Relaxed surfaces of NaBC7 (Pmm2)

Miller indices refer to the conventional cell with roughly a = 5.0 Å, b = 4.5 Å, c = 4.4 Å. A slab's termination, or an adsorbate's site, needn't be the most stable one. Unless it was free, the lattice is the bulk crystal's, which may come from another functional.

A (010) slab (6 B, 42 C and 6 Na atoms), relaxed in r2SCAN:
54
Lattice="6.6726 0 0 0.9452 6.6053 0 0 0 28.5393" pbc="T T F"
Na 6.603 0.081 7.651
C 1.358 0.397 9.713
C 2.787 0.639 9.698
B 5.616 1.218 9.724
C 0.428 1.496 9.715
C 3.226 2.023 9.681
C 4.634 2.351 9.686
C 0.873 2.846 9.699
C 2.27 3.089 9.681
C 5.159 3.699 9.681
C 6.591 3.936 9.698
B 2.764 4.508 9.667
C 4.239 4.796 9.681
C 7.032 5.317 9.713
C 1.779 5.643 9.707
C 4.677 6.144 9.699
C 6.076 6.393 9.715
Na 6.633 0.046 11.995
Na 3.763 3.355 11.973
C 1.355 0.396 14.272
C 2.786 0.635 14.27
B 5.622 1.211 14.271
C 0.429 1.494 14.271
C 3.225 2.018 14.267
C 4.639 2.346 14.267
C 0.87 2.844 14.27
C 2.269 3.089 14.268
C 5.164 3.699 14.267
C 6.595 3.937 14.27
B 2.759 4.514 14.268
C 4.238 4.797 14.268
C 7.034 5.32 14.272
C 1.775 5.648 14.272
C 4.679 6.147 14.27
C 6.078 6.392 14.271
Na 3.769 3.348 16.544
Na 6.627 0.053 16.566
C 2.782 0.634 18.841
C 3.223 2.014 18.826
C 4.643 2.341 18.833
C 0.868 2.841 18.84
C 2.267 3.09 18.825
C 5.167 3.7 18.826
C 6.596 3.941 18.841
B 2.752 4.521 18.815
C 4.237 4.799 18.825
C 4.682 6.149 18.84
C 1.35 0.396 18.858
B 5.627 1.206 18.873
C 0.43 1.493 18.858
C 7.035 5.325 18.858
C 1.77 5.654 18.853
C 6.079 6.391 18.858
Na 3.739 3.383 20.889

A (120) slab (10 B, 70 C and 10 Na atoms), relaxed in r2SCAN:
90
Lattice="4.3713 0 0 0 22.1426 0 0 0 25.2318" pbc="T T F"
C 2.654 0.921 7.682
C 1.418 1.174 7.673
C 3.617 0.037 7.993
C 0.637 22.133 7.98
C 1.316 20.935 8.398
B 2.806 20.925 8.397
C 0.362 11.396 8.546
C 3.606 11.961 8.531
Na 4.328 2.908 8.775
C 1.321 10.438 8.787
B 2.83 10.531 8.772
C 0.639 19.744 8.872
C 3.586 19.731 8.876
C 0.644 9.198 9.15
C 3.574 9.241 9.146
Na 2.105 13.86 9.123
C 1.392 18.625 9.395
C 2.849 18.631 9.395
C 1.397 8.046 9.543
C 2.847 8.077 9.538
C 0.635 6.882 9.943
C 3.578 6.922 9.939
C 0.639 17.517 9.932
C 3.579 17.542 9.928
C 1.317 5.676 10.366
B 2.821 5.685 10.351
C 1.319 16.372 10.516
B 2.822 16.376 10.516
Na 0.018 21.715 10.484
C 0.644 4.475 10.789
C 3.574 4.452 10.791
Na 4.345 10.82 11.049
C 0.641 15.245 11.121
C 3.574 15.225 11.134
C 1.399 3.299 11.208
C 2.848 3.301 11.204
C 0.644 2.15 11.683
C 3.578 2.161 11.657
C 1.396 14.159 11.727
C 2.85 14.163 11.734
C 1.321 1.005 12.266
B 2.823 0.999 12.25
C 0.641 13.069 12.328
C 3.578 13.092 12.329
Na 4.352 6.48 12.616
Na 0.01 17.551 12.616
C 0.641 22.034 12.903
C 3.578 22.01 12.903
C 1.321 11.955 12.965
B 2.823 11.961 12.981
C 0.644 10.81 13.549
C 1.396 20.944 13.505
C 2.85 20.94 13.498
C 3.578 10.799 13.574
C 1.399 9.661 14.023
C 2.848 9.66 14.028
C 0.641 19.857 14.111
C 3.574 19.878 14.098
Na 4.345 2.14 14.183
C 0.644 8.486 14.443
C 3.574 8.508 14.44
Na 0.018 13.387 14.748
C 1.319 18.731 14.716
B 2.822 18.726 14.716
C 1.317 7.284 14.866
B 2.821 7.276 14.881
C 3.578 6.039 15.293
C 0.635 6.078 15.288
C 0.639 17.586 15.3
C 3.579 17.56 15.304
C 1.397 4.914 15.689
C 2.847 4.883 15.694
C 1.392 16.478 15.837
C 2.849 16.472 15.837
C 3.574 3.72 16.086
C 0.644 3.762 16.082
Na 2.105 21.242 16.109
C 1.321 2.522 16.445
C 0.639 15.359 16.36
C 3.586 15.372 16.356
B 2.83 2.429 16.46
Na 4.328 10.052 16.457
C 3.606 0.999 16.7
C 0.362 1.565 16.685
C 1.316 14.168 16.834
B 2.806 14.177 16.835
C 3.617 12.923 17.239
C 0.637 12.97 17.252
C 1.418 11.787 17.559
C 2.654 12.039 17.55

A (010) slab (3 B, 21 C and 3 Na atoms), relaxed in r2SCAN with the first 9 atoms held:
27
Lattice="4.3713 0 0 0 5.0413 0 0 0 26.2527" pbc="T T F"
C 1.265 0 11.983
B 2.766 0 11.983
C 0.586 1.283 11.983
C 3.521 1.303 11.983
C 1.343 2.521 11.983
C 2.791 2.521 11.983
C 3.521 3.738 11.983
C 0.586 3.758 11.983
Na 4.306 0 14.27
C 1.33 0 7.391
B 2.832 0 7.374
C 0.651 1.284 7.392
C 3.59 1.307 7.398
C 1.405 2.521 7.4
C 2.863 2.521 7.404
C 3.59 3.734 7.398
C 0.651 3.758 7.392
Na 4.337 0 9.647
C 1.28 0 16.588
B 2.782 0 16.593
C 0.602 1.283 16.587
C 3.537 1.303 16.59
C 1.36 2.521 16.589
C 2.806 2.521 16.588
C 3.537 3.738 16.59
C 0.602 3.758 16.587
Na 4.331 0 18.843

A (111) slab (4 B, 28 C and 4 Na atoms), relaxed in r2SCAN with the first 14 atoms held:
36
Lattice="6.3263 0 0 3.0205 5.9498 0 0 0 25.1263" pbc="T T F"
Na 0.045 0.025 10.612
C 5.261 4.333 10.778
B 5.783 5.727 11.007
C 3.746 2.459 11.474
C 4.268 3.799 11.668
C 2.24 0.592 12.162
C 2.745 1.903 12.361
C 3.8 4.625 12.765
C 1.248 0.023 13.031
Na 6.371 4.297 13.289
C 2.24 2.654 13.455
B 2.762 4.049 13.685
C 0.725 0.781 14.151
C 1.248 2.12 14.346
C 6.965 2.137 7.53
Na 3.162 1.72 7.738
C 7.233 3.31 7.868
C 8.304 5.943 8.166
B 5.881 1.341 8.27
C 6.781 4.172 8.874
C 7.306 5.498 9.025
C 5.299 2.238 9.458
C 5.774 3.562 9.694
C 3.792 0.382 10.1
C 4.278 1.703 10.338
C 8.556 4.888 14.801
C 5.988 0.267 14.987
C 7.053 2.968 15.406
C 7.538 4.315 15.6
C 5.332 1.072 15.981
B 5.852 2.479 16.224
C 6.884 5.199 16.566
C 4.234 0.578 16.689
Na 2.852 2.584 17.094
C 5.152 3.468 17.248
C 5.845 4.496 17.156

A (112) slab (12 B, 84 C and 12 Na atoms), relaxed in r2SCAN with the first 40 atoms held:
108
Lattice="8.0893 0 0 1.1131 13.5674 0 0 0 25.839" pbc="T T F"
B 3.344 5.014 11.083
B 3.9 11.797 11.083
C 4.564 5.882 11.243
C 5.121 12.666 11.243
Na 5.469 3.298 11.459
Na 6.025 10.082 11.459
C 6.314 0.734 11.555
C 6.871 7.517 11.555
C 7.48 1.591 11.658
C 8.037 8.375 11.658
C 1.787 3.268 12.023
C 2.343 10.052 12.023
C 2.94 4.078 12.192
C 3.496 10.862 12.192
C 5.328 5.804 12.457
C 5.884 12.588 12.457
C 6.508 6.627 12.642
C 7.064 13.411 12.642
B 0.202 1.525 12.92
B 0.759 8.309 12.92
C 1.422 2.393 13.079
C 1.979 9.177 13.079
Na 2.884 6.593 13.295
Na 3.44 13.376 13.295
C 3.729 4.029 13.392
C 4.285 10.812 13.392
C 4.895 4.886 13.494
C 5.451 11.67 13.494
C 7.291 6.563 13.859
C 7.847 13.347 13.859
C 7.887 0.589 14.029
C 8.444 7.373 14.029
C 2.186 2.315 14.294
C 2.742 9.099 14.294
C 3.366 3.139 14.478
C 3.923 9.922 14.478
B 5.706 4.82 14.756
B 6.263 11.604 14.756
C 6.926 5.688 14.916
C 7.483 12.472 14.916
Na 8.332 7.957 7.454
C 2.655 13.182 7.641
Na 5.584 11.231 7.825
B 1.622 12.252 7.798
Na 1.08 1.982 7.865
Na 5.168 4.5 7.867
C 4.836 1.983 8.104
C 1.346 5.844 8.137
C 5.349 8.583 8.127
C 3.963 1.1 8.235
C 4.381 7.796 8.163
C 7.889 10.487 8.439
C 7.456 4.009 8.523
C 0.993 11.198 8.61
C 0.648 4.62 8.688
C 3.408 12.876 8.831
C 2.67 5.92 8.853
C 3.848 6.806 8.99
C 3.494 0.096 9.073
B 5.901 1.933 9.246
B 6.391 8.617 9.276
C 7.124 2.881 9.422
C 7.613 9.51 9.447
C 1.43 4.164 9.795
C 1.89 11.06 9.761
C 3.058 11.877 9.842
C 2.58 4.96 9.873
C 4.37 0.028 10.223
C 4.838 6.769 10.189
C 6.006 7.59 10.348
C 5.523 0.863 10.352
C 7.881 2.553 10.632
C 8.435 9.324 10.637
C 1.01 3.308 10.818
C 1.533 10.135 10.815
C 0.607 0.541 15.201
C 1.153 7.328 15.2
Na 8.454 9.885 15.156
C 1.792 1.353 15.327
C 2.338 8.147 15.338
Na 7.918 3.09 15.358
C 4.167 3.029 15.699
C 4.747 9.834 15.705
C 5.304 3.873 15.855
C 5.902 10.667 15.883
C 8.23 12.461 16.08
C 7.651 5.647 16.154
C 1.329 13.232 16.24
C 0.745 6.436 16.261
B 2.612 1.121 16.586
B 3.182 7.974 16.596
C 3.811 2.044 16.72
C 4.385 8.871 16.742
C 6.163 3.945 17.067
C 6.781 10.665 17.068
C 7.931 11.538 17.179
C 7.22 4.858 17.268
C 1.69 6.469 17.271
C 2.157 12.921 17.415
C 3.368 13.532 17.563
C 2.804 6.872 17.672
C 4.729 2.116 17.802
C 5.303 8.979 17.782
B 1.146 11.843 17.802
C 5.627 2.971 17.939
C 6.283 9.719 17.975
Na 5.229 6.254 18.142
Na 5.696 13.077 18.07

A (021) slab (6 B, 42 C and 6 Na atoms), relaxed in r2SCAN with the first 18 atoms held:
54
Lattice="5.0413 0 0 0 9.8665 0 0 0 26.3169" pbc="T T F"
B 0 7.384 11.462
C 2.521 7.407 11.474
C 1.303 8.053 11.812
C 3.738 8.053 11.812
Na 0 3.816 12.176
C 1.283 9.326 12.478
C 3.758 9.326 12.478
C 0 0.061 12.792
C 2.521 0.13 12.829
B 0 1.391 13.488
C 2.521 1.414 13.5
C 1.303 2.06 13.838
C 3.738 2.06 13.838
Na 0 7.689 14.202
C 1.283 3.333 14.504
C 3.758 3.333 14.504
C 0 3.934 14.818
C 2.521 4.003 14.855
C 2.52 9.275 7.737
B 0 9.719 7.684
C 1.364 0.189 7.913
C 3.676 0.189 7.913
Na 2.52 6.879 8.323
C 1.282 1.587 8.418
C 3.759 1.587 8.418
C 0 2.201 8.671
C 2.521 2.257 8.735
B 0 3.562 9.328
C 2.521 3.569 9.38
C 1.302 4.215 9.704
C 3.739 4.215 9.704
Na 5.04 0.117 10.316
C 1.277 5.475 10.398
C 3.764 5.475 10.398
C 0 6.073 10.723
C 2.521 6.127 10.782
C 2.522 5.278 15.548
B 5.04 5.244 15.556
C 1.304 5.91 15.91
C 3.737 5.917 15.897
Na 4.997 1.6 16.111
C 1.282 7.174 16.584
C 3.759 7.175 16.577
C 2.522 7.85 16.917
C 5.04 7.771 16.898
C 2.523 9.165 17.543
B 5.04 9.112 17.568
C 1.299 9.808 17.844
C 3.743 9.819 17.85
C 1.274 1.31 18.347
C 3.768 1.326 18.355
C 0.003 1.988 18.541
C 2.519 2.014 18.513
Na 1.237 4.116 18.504

A (112) slab (6 B, 42 C and 6 Na atoms), relaxed in r2SCAN with the first 20 atoms held:
54
Lattice="6.8065 0 0 -0.6614 8.0622 0 0 0 25.5613" pbc="T T F"
C 3.403 0.728 10.805
B 1.536 2.923 11.083
C 0.571 4.068 11.243
Na 3.073 5.181 11.459
C 5.559 6.233 11.555
C 4.609 7.325 11.658
C 3.403 1.514 12.023
C 2.502 2.597 12.192
C 0.586 4.835 12.457
C -0.331 5.944 12.642
B 5.27 0.077 12.92
C 4.305 1.222 13.079
Na 0 2.335 13.295
C 2.486 3.387 13.392
C 1.536 4.479 13.494
C -0.331 6.73 13.859
C 5.574 7.813 14.029
C 4.32 1.989 14.294
C 3.403 3.098 14.478
B 1.536 5.293 14.756
C 0.281 1.607 7.616
B 1.246 0.618 7.801
Na 1.927 4.665 7.765
Na 4.782 0.936 7.893
C 4.465 4.659 8.09
C 5.429 3.879 8.218
C 2.435 6.976 8.526
C 2.327 0.071 8.633
C 0.53 2.373 8.816
C 6.462 3.494 9.063
B 4.49 5.692 9.269
C 3.483 6.816 9.46
C 2.445 1.005 9.759
C 1.543 2.103 9.831
C -0.355 4.352 10.224
C 5.539 5.426 10.362
C 3.636 7.66 10.636
C 0.568 6.429 14.913
C 6.214 0.55 15.195
C 5.309 1.668 15.329
Na 3.048 7.64 15.324
C 3.436 3.913 15.694
C 2.499 4.969 15.857
C 0.542 7.158 16.149
C 0.327 0.219 16.256
B 5.429 2.541 16.573
C 4.434 3.658 16.719
C 2.344 5.812 17.074
C 0.231 1.166 17.256
C 1.343 6.78 17.264
C 6.56 2.254 17.645
C 4.296 4.545 17.818
C 3.355 5.353 17.931
Na 0.041 4.724 18.23

A (101) slab (4 B, 28 C and 4 Na atoms), relaxed in r2SCAN with the first 13 atoms held:
36
Lattice="4.5731 0 0 0 6.6726 0 0 0 27.533" pbc="T T F"
C 2.287 3.381 11.564
B 2.287 4.861 11.847
C 2.287 1.025 12.423
C 2.287 2.455 12.663
Na 0 3.851 13.011
C 2.287 5.35 13.272
C 2.287 0.076 13.518
C 2.287 2.98 14.015
C 2.287 4.394 14.343
C 2.287 0.517 14.867
B 2.287 1.997 15.15
C 2.287 4.834 15.726
C 2.287 6.264 15.965
C 2.287 2.208 7.475
C 2.287 3.376 7.889
C 2.287 6.229 8.344
B 2.287 1.024 8.386
C 2.287 3.925 9.169
Na 0 0.086 9.447
C 2.287 5.341 9.393
C 2.287 1.535 9.922
C 2.287 2.931 10.212
C 2.287 5.87 10.742
C 2.287 0.594 11.022
Na 0 0.973 16.404
C 2.287 2.502 16.56
C 2.287 3.895 16.829
C 2.287 0.115 17.324
C 2.287 1.535 17.598
C 2.287 4.31 18.207
B 2.287 5.801 18.492
C 2.287 2.033 18.974
C 2.287 3.393 19.284
C 2.287 0.93 19.822
C 2.287 6.366 19.962
Na 0 4.615 20.175

A (203) slab (9 B, 63 C and 9 Na atoms), relaxed in r2SCAN with the first 27 atoms held:
81
Lattice="4.5731 0 0 0 17.4691 0 0 0 25.0225" pbc="T T F"
C 2.287 0.817 11.249
C 2.287 3.662 11.235
B 2.287 5.168 11.233
C 2.287 9.513 11.227
C 2.287 16.836 11.195
C 2.287 8.063 11.262
Na 0 10.949 11.305
C 2.287 12.471 11.278
C 2.287 13.89 11.255
C 2.287 1.51 12.524
C 2.287 2.96 12.488
C 2.287 5.918 12.539
C 2.287 7.338 12.516
C 2.287 10.284 12.456
C 2.287 11.734 12.511
C 2.287 14.578 12.496
B 2.287 16.085 12.494
Na 0 4.397 12.566
C 2.287 3.732 13.718
C 2.287 13.877 13.75
C 2.287 0.785 13.778
C 2.287 5.182 13.772
C 2.287 8.026 13.758
B 2.287 9.533 13.756
C 2.287 12.427 13.785
Na 0 15.314 13.828
C 2.287 16.835 13.801
Na 0 4.748 6.923
Na 0 13.147 7.225
C 2.287 5.727 7.336
C 2.287 1.711 7.399
C 2.287 14.619 7.445
C 2.287 11.608 7.595
C 2.287 2.917 7.691
B 2.287 7.074 7.675
C 2.287 10.367 7.664
C 2.287 15.837 7.746
B 2.287 0.821 8.632
C 2.287 5.194 8.701
C 2.287 8.072 8.745
C 2.287 9.461 8.735
C 2.287 12.5 8.699
C 2.287 13.9 8.726
C 2.287 16.785 8.7
C 2.287 3.757 8.803
C 2.287 5.93 9.941
Na 0 0.204 9.966
C 2.287 1.549 9.99
C 2.287 2.975 10.008
C 2.287 7.35 9.997
C 2.287 10.199 9.973
B 2.287 11.704 9.984
C 2.287 14.62 9.993
C 2.287 16.068 9.982
C 2.287 1.461 15.032
B 2.287 2.967 15.016
C 2.287 7.302 15.011
C 2.287 14.647 14.988
C 2.287 16.084 14.994
C 2.287 5.871 15.053
Na 0 8.534 15.148
C 2.287 10.307 15.051
C 2.287 11.725 15.053
C 2.287 9.509 16.248
C 2.287 0.719 16.28
C 2.287 3.753 16.33
C 2.287 8.094 16.255
C 2.287 12.455 16.31
B 2.287 13.952 16.334
C 2.287 16.772 16.255
C 2.287 5.175 16.365
Na 0 2.269 16.461
C 2.287 2.785 17.296
C 2.287 15.857 17.279
C 2.287 1.533 17.447
B 2.287 7.225 17.432
C 2.287 10.354 17.352
C 2.287 11.592 17.431
C 2.287 5.875 17.552
C 2.287 14.696 17.758
Na 0 13.313 18.041

A (212) slab (7 B, 49 C and 7 Na atoms), relaxed in r2SCAN with the first 24 atoms held:
63
Lattice="6.6726 0 0 -2.8637 9.7242 0 0 0 25.524" pbc="T T F"
C 0.585 2.587 10.825
C 2.455 7.439 10.797
C 3.381 2.764 11.317
C -1.322 7.645 11.37
B 4.861 2.86 11.583
C 0.076 7.729 11.601
Na 3.851 5.406 11.901
C 1.025 3.056 12.125
C 2.98 7.898 12.07
C 2.455 3.137 12.35
C -2.279 8.009 12.378
C 5.35 3.344 12.923
C 0.517 8.187 12.87
B 1.997 8.283 13.137
C 0.076 3.428 13.155
Na 3.851 1.105 13.454
C 2.98 3.597 13.623
C -1.839 8.479 13.678
C 4.394 3.708 13.931
C -0.408 8.56 13.903
C 0.517 3.886 14.423
C 2.487 8.767 14.476
B 1.997 3.982 14.69
C 3.885 8.851 14.708
Na 0.455 4.322 7.074
C 2.189 1.73 7.345
C 3.341 1.821 7.794
C 3.968 5.885 7.808
C -1.485 6.01 8.039
C -0.433 1.962 8.24
B 1.028 1.902 8.293
C 1.498 6.1 8.384
C 2.857 6.31 8.595
C 3.92 2.12 9.023
C -0.768 6.59 9.089
C 5.334 2.181 9.242
C 0.617 6.68 9.348
C 1.527 2.273 9.772
C 3.364 6.985 9.788
C 2.922 2.369 10.032
Na -2.817 9.642 10.012
B -1.826 7.113 10.057
C 5.867 2.51 10.544
C 1.034 7.31 10.588
Na 0.971 6.542 15.109
C 4.838 4.235 15.212
C 0.104 9.014 15.185
C -0.424 4.229 15.429
C 1.518 9.115 15.443
C 2.534 4.535 16.025
C -2.38 9.341 16.003
C 3.936 4.759 16.238
B -0.883 9.391 16.283
C 0.168 4.592 16.749
C 2.014 9.586 16.728
C 1.532 4.519 16.937
C 6.235 0.011 17.016
C 4.377 5.471 17.397
C 3.769 0.088 17.536
B -0.957 5.142 17.491
C 2.537 0.068 17.727
Na 0.864 1.952 17.787
Na -2.297 7.859 18.232

A (102) slab (6 B, 42 C and 6 Na atoms), relaxed in r2SCAN with the first 20 atoms held:
54
Lattice="4.5731 0 0 0 10.9895 0 0 0 26.7645" pbc="T T F"
Na 0 0.026 11.333
C 2.287 9.579 11.421
C 2.287 8.143 11.622
B 2.287 5.264 11.925
C 2.287 3.768 12.1
C 2.287 0.944 12.441
C 2.287 10.487 12.553
C 2.287 7.566 12.951
C 2.287 6.159 13.137
Na 0 4.651 13.339
C 2.287 3.215 13.426
C 2.287 1.779 13.627
B 2.287 9.889 13.931
C 2.287 8.393 14.105
C 2.287 5.569 14.447
C 2.287 4.122 14.558
C 2.287 1.202 14.957
C 2.287 10.785 15.142
Na 0 9.277 15.344
C 2.287 7.84 15.431
C 2.287 0.25 7.651
Na 0 4.275 7.698
C 2.287 9.994 7.72
C 2.287 5.373 8.036
B 2.287 6.765 8.159
C 2.287 1.359 8.461
C 2.287 2.71 8.533
C 2.287 9.266 8.939
C 2.287 7.88 9.115
C 2.287 4.973 9.429
C 2.287 3.536 9.66
B 2.287 0.646 9.911
C 2.287 10.128 10.088
C 2.287 7.292 10.44
C 2.287 5.869 10.554
C 2.287 2.937 10.966
C 2.287 1.535 11.123
C 2.287 6.415 15.631
B 2.287 3.519 15.927
C 2.287 2.028 16.116
C 2.287 10.169 16.433
C 2.287 8.735 16.589
C 2.287 5.873 16.991
C 2.287 4.461 17.122
C 2.287 1.441 17.439
Na 0 2.891 17.394
C 2.287 0.041 17.598
B 2.287 8.114 18.017
C 2.287 3.638 18.235
C 2.287 6.642 18.155
C 2.287 2.406 18.497
C 2.287 10.292 18.762
C 2.287 9.138 19.22
Na 0 7.175 19.341

A (113) slab (8 B, 56 C and 8 Na atoms), relaxed in r2SCAN with the first 27 atoms held:
72
Lattice="6.8065 0 0 2.4111 11.0618 0 0 0 25.5525" pbc="T T F"
C 2.742 6.753 11.11
C 5.814 10.437 11.103
Na 3.073 3.086 11.156
C 2.502 0.415 11.45
C 5.559 4.107 11.426
C 4.609 5.167 11.708
B 7.681 8.872 11.749
C 0.586 2.579 12.083
C 6.716 9.975 12.096
C 6.476 3.642 12.449
C 2.742 7.326 12.441
Na 2.411 11.036 12.494
C 2.486 0.996 12.764
C 1.84 8.366 12.788
C 1.536 2.055 13.046
B 4.609 5.76 13.087
C 3.643 6.863 13.435
C 6.731 10.53 13.421
C 3.403 0.531 13.787
C 6.476 4.215 13.78
Na 6.145 7.925 13.833
C 5.574 5.254 14.127
C 8.632 8.946 14.103
B 1.536 2.649 14.426
C 7.681 10.006 14.385
C 7.377 3.752 14.773
C 3.659 7.418 14.76
Na 7.038 10.846 7.424
C 5.42 2.221 7.599
C 4.783 3.262 7.82
Na 4.459 7.789 7.768
B 7.807 7.53 7.945
C 6.778 8.468 7.965
C 0.411 0.666 8.317
C 2.974 5.87 8.367
C 6.369 1.704 8.545
C 2.008 6.798 8.712
C 4.861 10.268 8.904
C 1.451 0.104 8.957
B 4.613 4.112 9.041
C 3.718 5.26 9.375
C 6.798 8.826 9.368
C 6.393 2.42 9.831
C 5.825 9.854 9.795
C 5.543 3.499 10.119
C 1.853 7.277 10.092
B 1.494 0.868 10.424
C 7.696 8.289 10.364
C 3.682 5.719 10.747
C 0.531 1.974 10.772
C 3.379 1.084 15.143
C 2.787 8.506 15.059
C 5.539 5.85 15.436
C 2.462 2.114 15.473
Na 3.036 4.844 15.453
C 4.613 6.932 15.764
B 7.742 10.588 15.799
C 4.302 0.573 16.133
C 7.317 4.226 16.122
C 2.942 9.226 16.293
C 6.43 5.3 16.431
C 2.266 2.706 16.832
C 8.875 10.218 16.756
C 1.29 3.653 17.171
B 4.683 7.594 17.2
C 3.963 8.902 17.161
C 4.13 1.192 17.418
C 3.222 2.033 17.605
C 6.302 5.98 17.633
Na 6.768 1.454 17.744
Na 6.449 9.589 18.022
C 5.747 6.98 18.127

A (113) slab (8 B, 56 C and 8 Na atoms), relaxed in r2SCAN with the first 27 atoms held:
72
Lattice="6.8065 0 0 2.4111 11.0618 0 0 0 25.5525" pbc="T T F"
C 2.742 6.753 11.11
C 5.814 10.437 11.103
Na 3.073 3.086 11.156
C 2.502 0.415 11.45
C 5.559 4.107 11.426
C 4.609 5.167 11.708
B 7.681 8.872 11.749
C 0.586 2.579 12.083
C 6.716 9.975 12.096
C 6.476 3.642 12.449
C 2.742 7.326 12.441
Na 2.411 11.036 12.494
C 2.486 0.996 12.764
C 1.84 8.366 12.788
C 1.536 2.055 13.046
B 4.609 5.76 13.087
C 3.643 6.863 13.435
C 6.731 10.53 13.421
C 3.403 0.531 13.787
C 6.476 4.215 13.78
Na 6.145 7.925 13.833
C 5.574 5.254 14.127
C 8.632 8.946 14.103
B 1.536 2.649 14.426
C 7.681 10.006 14.385
C 7.377 3.752 14.773
C 3.659 7.418 14.76
Na 7.021 10.824 7.403
C 5.399 2.196 7.612
C 4.752 3.231 7.831
B 7.77 7.498 7.947
Na 4.432 7.761 7.931
C 6.761 8.456 7.966
C 0.401 0.653 8.32
C 2.885 5.783 8.401
C 6.359 1.689 8.551
C 1.967 6.762 8.719
C 4.857 10.264 8.907
C 1.445 0.097 8.958
B 4.594 4.087 9.048
C 3.683 5.224 9.387
C 6.796 8.824 9.368
C 6.39 2.414 9.832
C 5.825 9.853 9.795
C 5.542 3.495 10.119
C 1.849 7.273 10.094
B 1.493 0.866 10.426
C 7.697 8.292 10.362
C 0.53 1.973 10.772
C 3.677 5.715 10.751
C 3.378 1.084 15.144
C 2.784 8.503 15.058
C 5.542 5.853 15.434
C 2.46 2.113 15.473
Na 3.039 4.842 15.456
C 4.616 6.936 15.762
B 7.739 10.589 15.801
C 4.299 0.572 16.134
C 7.321 4.23 16.122
C 2.932 9.217 16.296
C 6.437 5.308 16.427
C 2.263 2.706 16.833
C 8.867 10.21 16.759
C 1.292 3.658 17.171
B 4.689 7.599 17.198
C 3.945 8.895 17.172
C 4.128 1.189 17.422
C 3.22 2.032 17.602
C 6.313 5.993 17.627
Na 6.759 1.457 17.731
Na 6.448 9.595 18.032
C 5.759 6.993 18.122

A (312) slab (9 B, 63 C and 9 Na atoms), relaxed in r2SCAN with the first 29 atoms held:
81
Lattice="8.0893 0 0 2.8084 9.7403 0 0 0 26.2257" pbc="T T F"
C 4.361 5.447 11.141
C 7.309 9.231 11.247
B 2.383 6.995 11.441
C 2.564 1.026 11.596
C 8.489 8.551 11.747
Na 2.844 9.701 11.702
C 8.699 2.539 11.841
C 3.717 0.366 12.095
C 6.667 4.138 12.17
C 1.775 1.898 12.421
C 4.723 5.682 12.526
B 7.887 3.447 12.72
C 2.787 7.218 12.875
C 5.903 5.002 13.026
Na 8.348 6.152 12.981
C 8.922 8.73 13.12
C 4.082 0.589 13.449
C 3.94 6.558 13.374
C 10.088 8.09 13.7
C 2.138 2.133 13.805
B 8.11 9.638 13.999
C 8.291 3.669 14.154
C 3.318 1.454 14.305
Na 5.762 2.604 14.26
C 6.336 5.182 14.399
C 1.355 3.009 14.653
C 4.305 6.78 14.728
C 7.502 4.541 14.979
C 10.45 8.325 15.084
Na 5.398 1.231 6.537
C 1.594 0.425 7.5
C 7.424 1.676 7.805
B 6.903 8.813 7.813
C 5.509 9.501 7.939
C 5.493 3.102 8.11
C 0.611 1.194 8.211
C 3.575 5.079 8.554
C 6.68 2.594 8.65
C 9.726 6.753 8.656
B 4.714 4.216 8.798
Na 5.266 7.004 9.013
C 7.694 8.233 8.95
C 2.75 5.995 9.132
C 8.894 7.534 9.44
C 5.764 9.604 9.392
C 0.953 1.497 9.6
C 6.922 8.982 9.922
C 7.094 2.985 9.996
B 2.144 0.806 10.181
Na 2.593 3.475 10.348
C 5.135 4.536 10.304
C 8.277 2.353 10.467
C 3.223 6.11 10.583
C 6.302 3.884 10.807
C 9.236 7.703 10.865
B 5.515 6.045 15.339
C 5.709 0.13 15.437
C 3.739 1.615 15.616
C 3.52 7.636 15.566
Na 6.066 8.763 15.808
C 9.67 9.233 15.974
C 1.747 3.22 16.061
C 4.876 0.994 16.193
C 7.862 4.735 16.306
B 3.019 2.483 16.576
C 8.986 4.048 16.816
C 5.914 6.185 16.881
C 3.944 7.795 16.996
Na 3.329 5.25 17.388
C 7.108 5.404 17.355
C 9.91 9.653 17.416
C 5.08 1.357 17.573
C 5.066 7.08 17.555
B 2.984 8.792 17.563
C 3.882 2.312 17.899
C 6.268 0.876 18.181
C 8.947 4.261 18.279
C 7.706 4.99 18.605
C 2.982 2.972 18.701
C 1.935 3.665 18.972
Na 6.969 2.797 19.592

A (211) slab (6 B, 42 C and 6 Na atoms), relaxed in r2SCAN with the first 22 atoms held:
54
Lattice="6.3263 0 0 -0.2853 8.0843 0 0 0 26.6079" pbc="T T F"
C 3.8 0.521 11.316
C 1.955 6.517 11.314
C 5.261 2.528 11.381
C 0.44 4.519 11.351
Na 0.045 0.037 11.702
C 4.268 1.704 12.013
C 5.765 3.7 12.004
C 0.962 5.718 11.978
B 2.477 7.756 11.993
C 3.746 2.048 13.322
C 5.261 4.046 13.285
C 0.494 6.135 13.286
C 2.24 0.058 13.352
Na 3.065 5.651 13.672
C 4.268 3.248 13.948
C 2.745 1.23 13.975
B 5.783 5.286 13.963
C 0.962 7.318 13.984
C 2.24 1.576 15.255
C 3.8 3.664 15.257
C 5.261 5.672 15.323
C 0.44 7.662 15.292
Na 0.107 4.994 7.516
C 5.143 7.035 7.634
C 0.449 1.215 7.716
C 5.818 0.236 8.112
C 0.888 2.314 8.141
C 4.048 6.429 8.27
B 3.236 5.12 8.485
C 5.305 0.805 9.368
C 0.533 2.976 9.377
C 2.044 4.99 9.374
C 3.444 7.01 9.446
Na 3.126 2.445 9.529
C 4.286 0.085 10.045
B 5.799 2.097 10.03
C 1.013 4.159 10.016
C 2.428 6.216 10.052
C 1.278 0.762 15.906
Na -0.014 3.222 15.933
C 4.265 4.846 15.896
B 2.763 2.825 15.966
C 5.739 6.858 15.952
C 3.703 5.219 17.119
C 0.903 1.199 17.301
C 5.134 7.2 17.26
C 2.238 3.242 17.376
B 6.204 0.257 17.639
C 4.116 6.4 17.813
C 2.731 4.473 17.86
C 1.412 2.318 18.039
C 2.737 5.316 19.035
C 3.316 6.474 19.048
Na 2.564 0.611 19.367
